Relaxed point defects in NaInTe2 (I4/mcm)

Each is one defect in a periodic cell, named by the atoms that it adds and removes. Nearby atoms may have rearranged, and its site needn't be the most stable one. Unless it was free, the lattice is the bulk crystal's, which may come from another functional.

One Te vacancy (In12Na12Te23, charge +2), relaxed in r2SCAN+rVV10:
47
Lattice="8.2792 -8.2792 0 4.1396 -4.1396 10.7966 -4.1396 -12.4188 3.5989" pbc="T T T"
Na 8.39 -8.469 1.793
In 4.237 -8.28 1.789
In -0.063 -4.168 1.777
Na 3.921 -4.059 1.793
Te 1.631 -13.936 3.546
Te 1.458 -5.757 3.543
Te 2.48 -18.176 3.589
Te 6.656 -11.019 3.641
Te -1.521 -10.8 3.643
Te 2.66 -9.773 3.591
Te 5.804 -6.756 3.596
In 8.273 -12.499 5.382
In 0.061 -12.414 5.359
In 4.136 -8.238 5.434
Na 4.074 -12.28 5.464
Na 0.184 -8.346 5.479
In 3.585 -17.057 5.816
Te 5.773 -18.016 7.173
Te 6.741 -13.966 7.214
Te -1.535 -13.936 7.16
Te 1.596 -10.841 7.156
Te 9.805 -10.829 7.178
Te 5.72 -9.769 7.163
Te 2.615 -14.965 7.303
Te 2.668 -6.686 7.255
In 0.017 -12.339 8.91
Na 4.185 -20.673 9.008
Na 0.056 -16.496 9.022
Na 8.437 -16.415 9.004
In 8.25 -12.364 8.992
Na 4.265 -12.281 8.999
In 4.174 -8.305 9.025
Na 8.116 -8.14 8.999
Na 4.274 -4.305 9.004
In 4.256 -16.501 9.069
Te 1.557 -13.954 10.698
Te 9.865 -13.915 10.713
Te 6.755 -19.085 10.77
Te 2.646 -18.059 10.8
Te 2.567 -9.863 10.778
Te 5.695 -6.735 10.839
Te 5.741 -14.947 10.861
Te 6.773 -10.858 10.877
In 7.734 -21.242 12.151
Na 8.219 -16.384 12.522
Na 4.293 -12.486 12.52
In 4.153 -16.499 12.624

One Te vacancy (In12Na12Te23, charge -2), relaxed in r2SCAN+rVV10:
47
Lattice="8.2792 -8.2792 0 4.1396 -4.1396 10.7966 -4.1396 -12.4188 3.5989" pbc="T T T"
In 4.222 -8.281 1.793
In -0.077 -4.165 1.757
Te 1.37 -5.796 3.536
Te 2.724 -17.989 3.598
Te 1.589 -13.885 3.574
Te 6.566 -11.076 3.593
Te -1.454 -10.829 3.625
Te 2.593 -9.81 3.565
Te 5.696 -6.751 3.645
In 4.478 -15.98 5.173
Na 4.121 -20.301 5.359
Na 0.326 -16.669 5.353
In 8.208 -12.492 5.387
In 0.015 -12.432 5.439
In 4.107 -8.269 5.403
Na 4.011 -12.379 5.481
Na 0.072 -8.365 5.504
Te 5.697 -18.091 7.122
Te 6.598 -14.012 7.142
Te 5.655 -9.859 7.122
Te -1.65 -13.927 7.172
Te 9.746 -10.925 7.164
Te 2.572 -6.769 7.242
Te 2.42 -15.104 7.28
Te 1.517 -10.929 7.293
In 4.091 -16.639 8.884
Na 4.31 -20.531 9.043
Na 8.039 -16.83 9.016
Na 0.01 -16.546 9.023
Na 3.847 -12.714 8.985
In 8.138 -12.456 8.97
In 4.171 -8.337 8.993
In -0.102 -12.483 9.116
Te 5.648 -15.03 10.702
Te 1.453 -14.133 10.716
Te 9.796 -13.965 10.727
Te 2.655 -18.187 10.814
Te 2.586 -9.902 10.751
Te 5.657 -6.755 10.823
Te 6.75 -10.875 10.884
Te 6.809 -19.179 10.967
Na 8.189 -16.445 12.488
Na 4.204 -12.506 12.501
Na 4.529 -20.785 12.628
In 4.139 -16.535 12.552
Na -0.168 -16.241 12.622
In 8.944 -20.398 12.883

One Te vacancy (In12Na12Te23, charge +1, atomic moments summing to 0.6 μB), relaxed in r2SCAN+rVV10:
47
Lattice="8.2792 -8.2792 0 4.1396 -4.1396 10.7966 -4.1396 -12.4188 3.5989" pbc="T T T"
Na 8.341 -8.437 1.796
In 4.24 -8.25 1.799
In -0.09 -4.183 1.774
Na 3.968 -4.113 1.79
Te 1.629 -13.948 3.535
Te 1.438 -5.813 3.479
Te 2.493 -18.189 3.626
Te 6.611 -11.053 3.625
Te 2.653 -9.779 3.577
Te 5.779 -6.722 3.648
Te -1.534 -10.796 3.658
In 0.058 -12.425 5.346
In 8.263 -12.55 5.358
In 4.122 -8.234 5.445
Na 4.082 -12.297 5.472
Na 0.186 -8.352 5.485
In 3.612 -17.112 5.866
Te -1.521 -13.945 7.147
Te 1.609 -10.845 7.12
Te 9.823 -10.836 7.094
Te 5.718 -9.782 7.177
Te 5.814 -18.032 7.277
Te 2.649 -14.935 7.297
Te 6.737 -13.98 7.258
Te 2.65 -6.68 7.292
In 0.044 -12.338 8.898
Na 4.202 -20.623 9.027
Na 0.128 -16.455 9.034
Na 8.413 -16.411 9.003
Na 4.267 -12.29 8.995
In 8.298 -12.336 8.968
In 4.177 -8.302 9.027
Na 8.119 -8.15 9.008
Na 4.259 -4.271 9.02
In 4.26 -16.463 9.079
Te 6.764 -19.054 10.689
Te 1.574 -13.922 10.695
Te 9.869 -13.899 10.729
Te 2.647 -18.034 10.822
Te 6.781 -10.857 10.845
Te 2.553 -9.862 10.753
Te 5.744 -14.922 10.881
Te 5.685 -6.741 10.86
In 7.602 -21.313 12.077
Na 8.217 -16.379 12.507
Na 4.286 -12.488 12.517
In 4.16 -16.478 12.64

One Te vacancy (In12Na12Te23, charge -1, atomic moments summing to 0.6 μB), relaxed in r2SCAN+rVV10:
47
Lattice="8.2792 -8.2792 0 4.1396 -4.1396 10.7966 -4.1396 -12.4188 3.5989" pbc="T T T"
In 4.226 -8.277 1.789
In -0.071 -4.163 1.777
Te 1.389 -5.798 3.544
Te 2.591 -18.126 3.579
Te 1.594 -13.89 3.555
Te 6.58 -11.054 3.61
Te -1.463 -10.829 3.648
Te 2.61 -9.799 3.581
Te 5.711 -6.74 3.634
In 4.375 -16.197 5.123
Na 4.154 -20.419 5.354
Na 0.22 -16.656 5.359
In 8.224 -12.492 5.385
In 0.039 -12.436 5.438
In 4.13 -8.252 5.407
Na 4.031 -12.317 5.487
Na 0.138 -8.36 5.506
Te 5.716 -18.054 7.111
Te 2.516 -15.077 7.219
Te 6.643 -14.009 7.158
Te -1.601 -13.941 7.196
Te 9.759 -10.92 7.151
Te 5.674 -9.83 7.15
Te 1.538 -10.91 7.282
Te 2.603 -6.763 7.268
In 4.127 -16.6 8.906
Na 4.209 -20.613 9.03
Na 8.147 -16.697 9.003
Na 0.026 -16.547 9.02
Na 3.923 -12.623 8.988
In 8.169 -12.425 8.966
In 4.186 -8.326 9.026
In -0.064 -12.454 9.091
Te 5.658 -15.013 10.733
Te 9.781 -13.981 10.707
Te 2.639 -18.142 10.793
Te 1.475 -14.049 10.779
Te 2.574 -9.884 10.775
Te 5.673 -6.745 10.85
Te 6.796 -19.153 10.924
Te 6.732 -10.895 10.866
Na 8.185 -16.413 12.492
Na 4.243 -12.5 12.499
Na 4.401 -20.765 12.615
In 4.128 -16.523 12.561
Na -0.146 -16.38 12.599
In 8.632 -20.519 12.878

One In vacancy (In11Na12Te24, charge -3), relaxed in r2SCAN+rVV10:
47
Lattice="8.2792 -8.2792 0 4.1396 -4.1396 10.7966 -4.1396 -12.4188 3.5989" pbc="T T T"
In 0.016 -4.057 1.731
In 4.176 -8.316 1.778
Na 4.286 -12.524 1.858
Na -0.092 -8.117 1.852
Te 2.48 -18.227 3.535
Te 5.799 -14.897 3.512
Te 1.523 -13.934 3.523
Te 2.578 -9.833 3.546
Te 1.592 -5.613 3.475
Te 6.795 -10.83 3.587
Te 5.68 -6.742 3.591
Te -1.507 -10.903 3.661
In 8.298 -12.458 5.331
Na 4.166 -20.152 5.443
Na 0.549 -16.548 5.444
Na 4.129 -12.97 5.425
In 0.057 -12.443 5.434
Na -0.538 -8.269 5.413
In 4.086 -8.276 5.351
Te 9.8 -10.919 7.149
Te 5.708 -9.801 7.075
Te -1.518 -13.96 7.227
Te 6.719 -13.966 7.15
Te 1.582 -10.895 7.248
Te 2.596 -6.75 7.196
Te 5.804 -18.195 7.311
Te 2.511 -14.934 7.344
In 4.165 -16.566 8.774
In 4.209 -8.284 8.925
Na 4.298 -20.537 9.014
Na 8.138 -16.721 9.017
Na 0.166 -16.389 9.025
Na 3.967 -12.599 9.037
In 8.229 -12.416 8.961
In -0.013 -12.4 9.083
Na 8.372 -8.422 9.06
Na 3.974 -4.052 9.059
Te 2.611 -18.083 10.692
Te 5.659 -15.031 10.727
Te 9.758 -14.019 10.711
Te 2.656 -9.791 10.718
Te 5.712 -6.694 10.712
Te 6.71 -10.932 10.82
Te 1.489 -13.913 10.944
Te 6.786 -19.215 10.996
In 4.091 -16.531 12.518
In 8.288 -20.717 12.911

One In vacancy (In11Na12Te24, charge -2, atomic moments summing to 0.6 μB), relaxed in r2SCAN+rVV10:
47
Lattice="8.2792 -8.2792 0 4.1396 -4.1396 10.7966 -4.1396 -12.4188 3.5989" pbc="T T T"
In 0.014 -4.073 1.736
In 4.175 -8.307 1.772
Na -0.076 -8.112 1.841
Na 4.255 -12.477 1.852
Te 2.491 -18.206 3.52
Te 5.772 -14.897 3.517
Te 1.534 -13.946 3.527
Te 2.581 -9.83 3.539
Te 1.583 -5.635 3.485
Te 6.792 -10.831 3.586
Te 5.687 -6.746 3.593
Te -1.513 -10.888 3.687
In 8.295 -12.457 5.331
Na 4.152 -20.241 5.422
Na 0.51 -16.56 5.43
Na 4.13 -12.933 5.424
In 0.066 -12.449 5.422
Na -0.431 -8.25 5.403
In 4.09 -8.286 5.352
Te 9.807 -10.921 7.139
Te 5.689 -9.832 7.079
Te -1.512 -13.956 7.221
Te 6.724 -13.968 7.158
Te 2.585 -6.756 7.188
Te 5.763 -18.143 7.313
Te 2.518 -14.958 7.345
Te 1.554 -10.889 7.254
In 4.142 -16.548 8.881
In 4.202 -8.286 8.923
Na 4.233 -20.608 9.009
Na 8.197 -16.641 9.018
Na 0.132 -16.449 9.025
Na 4.016 -12.566 9.033
In 8.24 -12.404 8.961
Na 8.34 -8.389 9.036
Na 3.992 -4.08 9.047
In 0.02 -12.443 9.079
Te 2.613 -18.106 10.736
Te 9.782 -14 10.711
Te 2.652 -9.793 10.719
Te 5.702 -6.7 10.719
Te 5.667 -15.023 10.766
Te 6.726 -10.903 10.818
Te 6.771 -19.197 10.89
Te 1.502 -13.924 10.939
In 4.088 -16.529 12.555
In 8.289 -20.708 12.891

One interstitial Te atom (In12Na12Te25, charge -2), relaxed in r2SCAN+rVV10:
49
Lattice="8.2792 -8.2792 0 4.1396 -4.1396 10.7966 -4.1396 -12.4188 3.5989" pbc="T T T"
Na 8.065 -8.466 1.735
Na 4.301 -12.474 1.833
In 4.134 -8.422 1.792
In 0.134 -4.3 1.857
Te 1.143 -6.459 3.512
Te 2.667 -18.209 3.578
Te 5.63 -15.025 3.585
Te 1.496 -14.035 3.584
Te 6.816 -11.038 3.63
Te -1.609 -10.9 3.604
Te 2.735 -10.078 3.634
Te 5.771 -6.826 3.554
Te 2.591 -3.548 3.599
Na 0.456 -16.767 5.165
In 4.057 -8.235 5.323
In 4.08 -16.52 5.388
In 8.523 -12.577 5.417
Na 4.354 -12.426 5.417
In 0.096 -12.349 5.362
Na -0.243 -8.425 5.438
Na 8.006 -8.357 5.442
Te 1.672 -10.697 7.02
Te 5.657 -9.782 7.116
Te 5.69 -18.015 7.189
Te 2.619 -6.627 7.168
Te 2.648 -14.928 7.274
Te 6.724 -13.934 7.301
Te -1.811 -13.226 7.315
Te 9.773 -10.702 7.332
In 4.115 -8.233 8.942
In 4.22 -16.489 9.031
Na 8.317 -16.339 8.998
Na 4.221 -12.267 9.004
In 8.223 -12.285 9.017
Na 8.138 -8.316 8.96
Na 4.083 -4.174 9.031
In 0.14 -11.923 9.094
Na 0.507 -16.675 9.209
Te 9.838 -13.959 10.643
Te 1.503 -13.917 10.649
Te 2.576 -9.82 10.705
Te 5.622 -6.727 10.747
Te 2.681 -18.146 10.761
Te 5.694 -14.94 10.855
Te 6.697 -10.876 10.919
Te 6.705 -19.016 11.059
Na 3.879 -12.725 12.522
In 8.285 -20.749 12.584
In 4.13 -16.547 12.614

One interstitial Te atom (In12Na12Te25, charge -1, atomic moments summing to 0.6 μB), relaxed in r2SCAN+rVV10:
49
Lattice="8.2792 -8.2792 0 4.1396 -4.1396 10.7966 -4.1396 -12.4188 3.5989" pbc="T T T"
Na 8.075 -8.463 1.737
Na 4.292 -12.483 1.824
In 4.143 -8.397 1.798
In 0.108 -4.294 1.833
Te 1.14 -6.388 3.528
Te 2.663 -18.193 3.581
Te 5.633 -15.02 3.586
Te 1.486 -14.004 3.608
Te 6.816 -11.03 3.629
Te -1.596 -10.891 3.569
Te 2.732 -10.047 3.603
Te 5.755 -6.832 3.561
Te 2.598 -3.53 3.631
Na 0.431 -16.777 5.172
In 0.085 -12.303 5.35
In 4.074 -8.267 5.341
In 4.085 -16.509 5.389
In 8.493 -12.537 5.407
Na 4.335 -12.421 5.409
Na -0.228 -8.42 5.436
Na 8.014 -8.359 5.449
Te 1.634 -10.71 7.088
Te 5.661 -9.789 7.14
Te 5.682 -18.004 7.174
Te 2.621 -6.66 7.16
Te 2.643 -14.936 7.27
Te 6.731 -13.932 7.263
Te -1.788 -13.205 7.311
Te 9.781 -10.752 7.324
In 4.111 -8.234 8.948
In 4.216 -16.488 9.027
Na 8.296 -16.337 8.991
Na 4.224 -12.292 9.003
In 8.214 -12.311 9.017
Na 8.168 -8.318 8.955
Na 4.072 -4.193 9.03
In 0.146 -11.986 9.103
Na 0.522 -16.703 9.206
Te 9.817 -13.965 10.681
Te 1.495 -13.919 10.656
Te 2.574 -9.828 10.698
Te 2.691 -18.15 10.777
Te 5.644 -6.757 10.755
Te 5.696 -14.948 10.855
Te 6.707 -10.892 10.928
Te 6.736 -19.025 10.995
Na 3.901 -12.682 12.513
In 8.282 -20.737 12.593
In 4.144 -16.551 12.603

One interstitial Na atom (In12Na13Te24, charge +1), loosely relaxed in r2SCAN+rVV10:
49
Lattice="8.2792 -8.2792 0 4.1396 -4.1396 10.7966 -4.1396 -12.4188 3.5989" pbc="T T T"
In 4.11 -8.27 1.798
In -0.116 -4.124 1.8
Na 8.174 -8.185 1.962
Te 2.641 -18.163 3.514
Te 1.357 -5.789 3.538
Te 5.612 -14.984 3.649
Te 1.589 -13.882 3.593
Te -1.582 -10.889 3.614
Te 2.532 -9.775 3.576
Te 5.612 -6.689 3.611
Na 3.798 -4.091 3.649
Te 6.698 -10.866 3.664
Na 0.185 -16.551 4.34
Na 8.175 -8.177 5.236
Na 4.061 -12.327 5.344
In 4.012 -16.523 5.395
In 8.228 -12.476 5.407
In -0.003 -12.394 5.404
Na -0.18 -8.281 5.358
In 4.039 -8.234 5.395
Te 5.607 -18.073 7.132
Te 9.873 -10.965 7.143
Te 5.663 -9.826 7.094
Te 6.69 -13.974 7.225
Te -1.678 -13.818 7.19
Te 1.495 -10.807 7.193
Te 2.514 -15.031 7.289
Te 2.639 -6.705 7.316
Na 8.371 -8.511 8.448
In 4.153 -16.571 9.024
Na 8.313 -16.525 8.981
Na 4.167 -12.396 8.973
In 8.28 -12.431 8.979
In -0.058 -12.34 8.983
In 4.228 -8.317 9.015
Na 4.155 -4.372 9.56
Na 0.265 -16.56 10.112
Te 1.598 -13.854 10.714
Te 5.673 -14.994 10.806
Te 9.793 -13.963 10.802
Te 6.75 -10.865 10.783
Te 2.567 -9.799 10.756
Te 6.724 -19.147 10.868
Te 2.703 -18.199 10.854
Te 5.729 -6.792 10.88
In 8.339 -20.688 12.587
In 4.148 -16.52 12.613
Na 8.256 -16.547 12.569
Na 4.096 -12.417 12.552

One interstitial In atom (In13Na12Te24, charge +3), loosely relaxed in r2SCAN+rVV10:
49
Lattice="8.2792 -8.2792 0 4.1396 -4.1396 10.7966 -4.1396 -12.4188 3.5989" pbc="T T T"
In 4.08 -8.182 1.773
In 7.02 -13.361 2.32
In 0.988 -2.807 2.295
Te 1.406 -5.474 3.327
Te 2.55 -18.065 3.539
Te 1.723 -13.931 3.504
Te 6.726 -10.819 3.633
Te 2.557 -9.723 3.592
Te 5.636 -6.654 3.586
Te 5.959 -15.474 3.728
Te -1.526 -11.042 3.736
Na 3.861 -20.344 5.227
Na 0.283 -16.543 5.349
In 0.196 -12.504 5.374
In 4.083 -8.181 5.395
In 3.988 -16.705 5.529
In 8.379 -12.415 5.518
Na 0.088 -8.518 5.534
Na 4.097 -12.452 5.575
Te 1.631 -10.861 7.143
Te 5.638 -9.744 7.131
Te 5.698 -18.214 7.184
Te 6.711 -13.897 7.168
Te 9.804 -10.733 7.205
Te 2.57 -6.633 7.181
Te 2.741 -14.978 7.288
Te -1.071 -14.145 7.327
Na 4.001 -4.085 8.92
In 4.259 -16.6 9.013
Na 8.26 -16.243 8.98
In 8.185 -12.265 8.992
Na 8.232 -8.259 9.002
In 4.125 -8.21 8.978
Na 4.102 -20.492 9.145
Na 0.271 -16.602 9.097
Na 4.227 -12.314 9.064
In 0.163 -12.143 9.129
Te 2.342 -9.752 10.505
Te 5.712 -6.48 10.486
Te 1.595 -13.959 10.746
Te 9.768 -13.829 10.745
Te 2.658 -18.095 10.786
Te 5.68 -14.948 10.778
Te 6.641 -10.76 10.832
Te 6.805 -19.103 10.957
Na 7.939 -16.229 12.46
In 8.356 -20.779 12.593
In 4.169 -16.545 12.596
Na 4.161 -12.792 12.603

One interstitial In atom (In13Na12Te24, charge +1), relaxed in r2SCAN+rVV10:
49
Lattice="8.2792 -8.2792 0 4.1396 -4.1396 10.7966 -4.1396 -12.4188 3.5989" pbc="T T T"
Na 8.382 -8.42 1.592
Na 4.173 -12.291 1.871
Na -0.031 -8.228 1.881
In 4.153 -8.179 1.867
In -0.075 -4.076 1.869
In 3.911 -4.277 2.452
Te 2.479 -9.693 3.558
Te 2.751 -18.285 3.744
Te 1.75 -13.656 3.736
Te 6.7 -10.838 3.73
Te 1.405 -5.696 3.657
Te 5.681 -15.043 3.783
Te -1.54 -10.905 3.764
Te 5.612 -6.705 3.822
Na 4.193 -12.52 5.489
In 8.206 -12.423 5.505
Na -0.131 -8.293 5.501
In 3.93 -8.26 5.475
In 4.068 -16.563 5.55
In 0.05 -12.361 5.567
Te 9.837 -10.925 7.239
Te 5.356 -9.998 7.171
Te 5.71 -18.047 7.303
Te -1.568 -13.951 7.272
Te 6.688 -13.959 7.32
Te 2.53 -15.074 7.406
Te 2.558 -6.703 7.38
Te 1.434 -10.817 7.455
Na 7.874 -8.596 7.833
Na 4.205 -20.576 8.413
In 4.181 -16.555 9.136
Na 8.269 -16.445 9.08
Na 3.981 -12.459 9.069
In 8.25 -12.385 9.074
In 4.055 -8.36 9.094
In -0.154 -12.382 9.185
Na 0.089 -16.607 9.373
Te 1.511 -13.963 10.841
Te 6.822 -10.72 10.844
Te 5.686 -6.791 10.816
Te 5.679 -14.925 10.875
Te 9.794 -13.912 10.866
Te 2.496 -9.804 10.949
Te 2.637 -18.091 10.958
Te 6.621 -19.256 11.13
Na 0.069 -16.621 12.676
In 4.183 -16.461 12.713
In 8.353 -20.775 12.77
Na 4.68 -20.443 14.053

One interstitial In atom (In13Na12Te24, charge +2, atomic moments summing to 0.6 μB), loosely relaxed in r2SCAN+rVV10:
49
Lattice="8.2792 -8.2792 0 4.1396 -4.1396 10.7966 -4.1396 -12.4188 3.5989" pbc="T T T"
In 4.069 -8.189 1.769
In 7.034 -13.361 2.271
In 1.007 -2.835 2.254
Te 1.433 -5.496 3.373
Te 2.528 -18.095 3.514
Te 1.684 -13.947 3.509
Te 6.752 -10.768 3.645
Te 2.546 -9.735 3.582
Te 5.632 -6.66 3.571
Te -1.531 -11.021 3.733
Te 5.863 -15.362 3.832
Na 3.867 -20.369 5.239
Na 0.283 -16.543 5.377
In 0.146 -12.534 5.407
In 4.083 -8.191 5.373
In 3.978 -16.746 5.532
Na 4.097 -12.474 5.541
In 8.348 -12.398 5.496
Na 0.051 -8.527 5.504
Te 1.641 -10.867 7.109
Te 5.645 -9.753 7.096
Te 2.571 -6.615 7.134
Te 5.698 -18.239 7.215
Te 6.715 -13.877 7.212
Te 9.803 -10.742 7.207
Te 2.716 -15.005 7.302
Te -1.129 -14.129 7.407
In 4.132 -8.194 8.917
Na 4.02 -4.066 8.915
In 4.271 -16.599 9.017
Na 8.27 -16.247 8.976
In 8.202 -12.246 9.016
Na 4.175 -20.545 9.117
Na 0.292 -16.596 9.079
Na 4.218 -12.318 9.058
In 0.194 -12.139 9.134
Te 2.374 -9.754 10.409
Te 5.729 -6.476 10.419
Te 2.67 -18.109 10.77
Te 5.687 -14.949 10.793
Te 1.62 -13.931 10.8
Te 9.772 -13.843 10.757
Te 6.634 -10.748 10.846
Te 6.832 -19.093 10.977
Na 7.95 -16.26 12.473
Na 4.113 -20.66 12.594
In 8.375 -20.744 12.645
In 4.151 -16.545 12.6
Na 4.117 -12.763 12.646

Te in place of one Na atom (In12Na11Te25, charge +1), relaxed in r2SCAN+rVV10:
48
Lattice="8.2792 -8.2792 0 4.1396 -4.1396 10.7966 -4.1396 -12.4188 3.5989" pbc="T T T"
In 4.158 -8.432 1.629
In 0.071 -4.22 1.645
Na 4.12 -4.119 2.015
Te 1.52 -13.891 3.427
Te 5.627 -6.79 3.437
Te 2.521 -18.025 3.464
Te 5.651 -14.941 3.452
Te 6.812 -10.959 3.481
Te -1.469 -10.734 3.477
Te 2.633 -9.902 3.468
Te 1.605 -5.707 3.472
In 3.996 -16.398 5.213
In 0.052 -12.303 5.226
Na 0.103 -8.216 5.198
Na 4.048 -12.456 5.308
In 8.397 -12.463 5.326
In 4.099 -8.346 5.299
Na 4.137 -4.161 6.206
Te 4.134 -20.687 6.849
Te 5.61 -18.007 6.937
Te 6.731 -14.008 7.019
Te -1.501 -13.875 7.037
Te 5.678 -9.891 7.026
Te 1.527 -10.788 7.079
Te 2.63 -6.808 7.139
Te 2.511 -15.007 7.159
Te 9.82 -10.885 7.163
In 4.066 -16.604 8.89
Na 8.328 -16.526 8.87
In 8.228 -12.477 8.872
Na 4.136 -12.407 8.889
In 0.002 -12.291 8.895
In 4.224 -8.331 8.892
Na 8.288 -8.318 9.413
Na 4.183 -20.706 9.827
Te 5.657 -15.02 10.593
Te 9.766 -14.095 10.589
Te 1.544 -13.885 10.603
Te 6.758 -19.09 10.731
Te 2.589 -18.131 10.722
Te 6.738 -10.967 10.738
Te 2.646 -9.87 10.669
Te 5.796 -6.829 10.704
Na 8.188 -16.608 12.425
In 4.103 -16.482 12.445
Na 4.179 -12.441 12.42
In 8.295 -20.709 12.468
Na 0.021 -16.564 14.24

Te in place of one Na atom (In12Na11Te25, charge +3), relaxed in r2SCAN+rVV10:
48
Lattice="8.2792 -8.2792 0 4.1396 -4.1396 10.7966 -4.1396 -12.4188 3.5989" pbc="T T T"
Na 3.947 -4.02 1.735
Na 4.176 -12.563 1.826
In 4.235 -8.345 1.765
In -0.018 -4.074 1.792
Te 5.77 -15.002 3.448
Te 2.622 -9.888 3.51
Te 1.667 -5.639 3.492
Te 1.494 -14.019 3.639
Te -1.517 -10.888 3.635
Te 5.849 -6.829 3.595
Te 2.725 -18.157 3.725
Te 6.699 -11.04 3.727
In 3.97 -16.075 5.262
Na 0.294 -8.168 5.347
In 8.309 -12.607 5.405
Na 4.12 -12.343 5.386
In 4.195 -8.44 5.376
Te 4.466 -19.897 5.512
In 0.119 -12.388 5.466
Na 8.083 -8.637 5.53
Na 3.992 -4.22 5.505
Te 5.714 -17.693 6.947
Te -1.876 -13.627 7.113
Te 6.755 -14.193 7.246
Te 9.807 -10.991 7.174
Te 5.646 -10.011 7.195
Te 2.725 -6.814 7.165
Te 2.411 -14.949 7.281
Te 1.436 -10.763 7.306
Na 8.11 -8.41 8.938
In 3.991 -16.501 9.018
In 8.295 -12.517 8.996
Na 3.96 -12.395 8.989
In -0.212 -12.273 9.04
In 4.196 -8.38 9.002
Na 4.157 -4.364 8.952
Na 8.568 -16.384 9.088
Te 1.424 -14.029 10.565
Te 2.572 -18.219 10.707
Te 5.616 -15.072 10.837
Te 9.96 -13.933 10.751
Te 6.834 -10.911 10.814
Te 2.611 -9.844 10.81
Te 5.703 -6.749 10.756
Te 6.605 -19.273 11.063
In 4.091 -16.748 12.55
Na 4.374 -12.283 12.508
In 8.424 -20.828 12.562

Te in place of one Na atom (In12Na11Te25, charge -1), relaxed in r2SCAN+rVV10:
48
Lattice="8.2792 -8.2792 0 4.1396 -4.1396 10.7966 -4.1396 -12.4188 3.5989" pbc="T T T"
In -0.092 -4.109 1.738
In 4.271 -8.348 1.759
Na 4.064 -4.499 1.849
Te 5.42 -14.767 3.347
Te -1.414 -10.541 3.327
Te 2.449 -17.96 3.442
Te 1.363 -5.835 3.447
Te 2.632 -9.865 3.493
Te 1.302 -13.857 3.618
Te 6.717 -10.931 3.633
Te 5.692 -6.735 3.586
Na 4.205 -20.591 3.702
In 3.82 -16.193 5.134
Na 0.153 -8.242 5.217
In 8.285 -12.505 5.342
In -0.28 -12.255 5.346
Na 3.96 -12.313 5.275
In 4.064 -8.25 5.315
Na 8.016 -8.529 5.594
Te 5.453 -20.503 6.641
Te 5.694 -17.633 6.68
Te 1.446 -10.876 7.128
Te 5.566 -9.863 7.101
Te 6.684 -13.969 7.152
Te 9.741 -10.898 7.156
Te 2.563 -6.762 7.175
Te 2.599 -14.965 7.311
Te -1.11 -14.696 7.329
In 0.032 -12.632 8.847
Na 8.345 -16.673 8.897
In 4.211 -16.614 8.895
Na 4.131 -12.366 8.868
In 8.232 -12.429 8.939
In 4.15 -8.257 8.945
Na 0.056 -16.604 9.679
Te 6.669 -19.318 10.516
Te 2.69 -18.167 10.688
Te 5.798 -15.121 10.678
Te 9.808 -14.01 10.656
Te 1.67 -13.89 10.729
Te 2.56 -9.807 10.683
Te 6.724 -10.974 10.835
Te 5.748 -6.835 10.76
In 8.242 -20.687 12.405
Na 8.185 -16.553 12.446
Na 4.194 -12.392 12.417
In 4.101 -16.473 12.476
Na 4.144 -20.639 12.653

Te in place of one Na atom (In12Na11Te25, charge -3), relaxed in r2SCAN+rVV10:
48
Lattice="8.2792 -8.2792 0 4.1396 -4.1396 10.7966 -4.1396 -12.4188 3.5989" pbc="T T T"
Na -0.047 -8.246 1.839
Na 4.166 -4.224 1.767
In -0.069 -4.051 1.781
In 4.135 -8.296 1.879
Te 1.67 -13.904 3.487
Te 1.467 -5.658 3.511
Te -1.491 -11.022 3.553
Te 6.544 -10.984 3.596
Te 2.422 -9.761 3.657
Te 5.671 -15.348 3.789
Te 5.582 -6.775 3.773
In 8.183 -12.467 5.343
Te 4.119 -20.043 5.426
In 4.135 -17.268 5.391
Na 4.151 -12.763 5.386
In 0.044 -12.533 5.353
Na 0.011 -8.304 5.439
In 3.919 -8.206 5.49
Te 2.704 -15.38 7.05
Te 9.715 -10.862 7.05
Te 1.729 -11.072 7.124
Te 5.619 -9.801 7.119
Te -1.344 -14.129 7.233
Te 6.656 -13.89 7.195
Te 6.329 -17.887 7.487
Te 2.534 -6.689 7.46
Na 4.318 -20.699 8.377
In 4.369 -16.605 8.94
In 0.058 -12.392 8.977
Na 4.09 -12.433 9.004
In 8.182 -12.275 8.975
In 4.215 -8.334 9.038
Na 8.392 -16.373 9.123
Na 0.134 -16.538 9.166
Na 3.99 -4.131 9.605
Te 5.711 -14.822 10.657
Te 9.648 -13.946 10.72
Te 6.932 -19.097 10.838
Te 2.74 -18.071 10.752
Te 1.533 -13.994 10.79
Te 2.581 -9.818 10.805
Te 5.711 -6.74 10.806
Te 6.658 -10.889 10.913
Na 4.117 -20.47 12.269
In 4.299 -16.402 12.514
In 8.249 -20.774 12.629
Na 8.15 -16.417 12.585
Te 6.185 -22.005 13.982

Te in place of one Na atom (In12Na11Te25, charge +2, atomic moments summing to 0.6 μB), relaxed in r2SCAN+rVV10:
48
Lattice="8.2792 -8.2792 0 4.1396 -4.1396 10.7966 -4.1396 -12.4188 3.5989" pbc="T T T"
Na 4.197 -12.553 1.824
In 4.211 -8.287 1.812
In -0.042 -4.069 1.803
Na 4.026 -4.111 1.772
Te -1.352 -10.831 3.436
Te 5.758 -15.034 3.463
Te 2.591 -9.851 3.537
Te 1.615 -5.615 3.521
Te 1.553 -14.026 3.611
Te 6.665 -10.99 3.704
Te 5.609 -6.699 3.708
Te 2.726 -18.204 3.762
In 3.998 -16.16 5.277
In 0.119 -12.333 5.345
Na 0.222 -8.164 5.31
In 8.279 -12.535 5.404
Na 4.108 -12.336 5.372
Na 8.002 -8.534 5.421
In 4.062 -8.342 5.43
Te 4.475 -20.058 5.623
Na 4.016 -4.308 5.585
Te 5.696 -17.862 6.925
Te -1.821 -13.635 7.051
Te 6.757 -14.126 7.202
Te 9.787 -10.935 7.175
Te 5.608 -9.947 7.162
Te 2.447 -14.976 7.271
Te 1.454 -10.785 7.27
Te 2.641 -6.767 7.297
Na 8.153 -8.434 8.922
In 3.998 -16.603 8.973
In 8.28 -12.49 8.989
Na 4.022 -12.409 8.972
In -0.173 -12.287 9.017
In 4.196 -8.365 9.03
Na 8.515 -16.411 9.092
Na 4.236 -4.296 9.139
Te 1.441 -14.039 10.562
Te 5.743 -15.148 10.662
Te 2.602 -18.208 10.78
Te 9.928 -13.889 10.792
Te 6.778 -10.925 10.811
Te 2.607 -9.848 10.821
Te 5.727 -6.771 10.785
Te 6.645 -19.276 11.023
In 4.243 -16.674 12.5
Na 4.357 -12.375 12.532
In 8.392 -20.873 12.576
